Relaxed structures: WPd8

Shear strain was applied to WPd8 between [100] and [001]. The strain is the decrease of the right angle between them, in hundredths of a radian. Indices refer to the conventional cell of the ordered crystal (I4/mmm). On the cubic axes of the simpler crystal in which Pd and W aren't told apart, [001] is of the type <100> and [100] is of the type <110>. Only the atoms relaxed in the strained cells.

WPd8 (I4/mmm), +1.2% shear strain between [100] and [001], relaxed in r2SCAN (VASP):
{"group": "C2/m", "cell": {"a": 9.115, "b": 8.274, "c": 3.926, "beta": 114.82}, "sites": [["Pd", "4g", 0, 0.3275, 0], ["Pd", "4i", 0.1725, 0.5, 0.6741], ["Pd", "8j", 0.1617, 0.1617, 0.6613], ["W", "2a", 0, 0, 0]]}

WPd8 (I4/mmm), +1.2% shear strain between [100] and [001], relaxed in PBEsol (VASP):
{"group": "C2/m", "cell": {"a": 9.038, "b": 8.208, "c": 3.884, "beta": 114.76}, "sites": [["Pd", "4g", 0, 0.3284, 0], ["Pd", "4i", 0.1716, 0.5, 0.6731], ["Pd", "8j", 0.1621, 0.1621, 0.6616], ["W", "2a", 0, 0, 0]]}

WPd8 (I4/mmm), +2.4% shear strain between [100] and [001], relaxed in r2SCAN (VASP):
{"group": "C2/m", "cell": {"a": 9.073, "b": 8.274, "c": 3.926, "beta": 114.26}, "sites": [["Pd", "4g", 0, 0.3275, 0], ["Pd", "4i", 0.1725, 0.5, 0.6758], ["Pd", "8j", 0.1617, 0.1617, 0.6608], ["W", "2a", 0, 0, 0]]}

WPd8 (I4/mmm), +2.4% shear strain between [100] and [001], relaxed in PBEsol (VASP):
{"group": "C2/m", "cell": {"a": 8.997, "b": 8.208, "c": 3.884, "beta": 114.2}, "sites": [["Pd", "4g", 0, 0.3284, 0], ["Pd", "4i", 0.1716, 0.5, 0.6747], ["Pd", "8j", 0.1621, 0.1621, 0.6611], ["W", "2a", 0, 0, 0]]}

WPd8 (I4/mmm), +3.6% shear strain between [100] and [001], relaxed in r2SCAN (VASP):
{"group": "C2/m", "cell": {"a": 9.031, "b": 8.274, "c": 3.926, "beta": 113.69}, "sites": [["Pd", "4g", 0, 0.3274, 0], ["Pd", "4i", 0.1726, 0.5, 0.6776], ["Pd", "8j", 0.1617, 0.1617, 0.6603], ["W", "2a", 0, 0, 0]]}

WPd8 (I4/mmm), +3.6% shear strain between [100] and [001], relaxed in PBEsol (VASP):
{"group": "C2/m", "cell": {"a": 8.955, "b": 8.208, "c": 3.885, "beta": 113.63}, "sites": [["Pd", "4g", 0, 0.3284, 0], ["Pd", "4i", 0.1716, 0.5, 0.6763], ["Pd", "8j", 0.1621, 0.1621, 0.6606], ["W", "2a", 0, 0, 0]]}
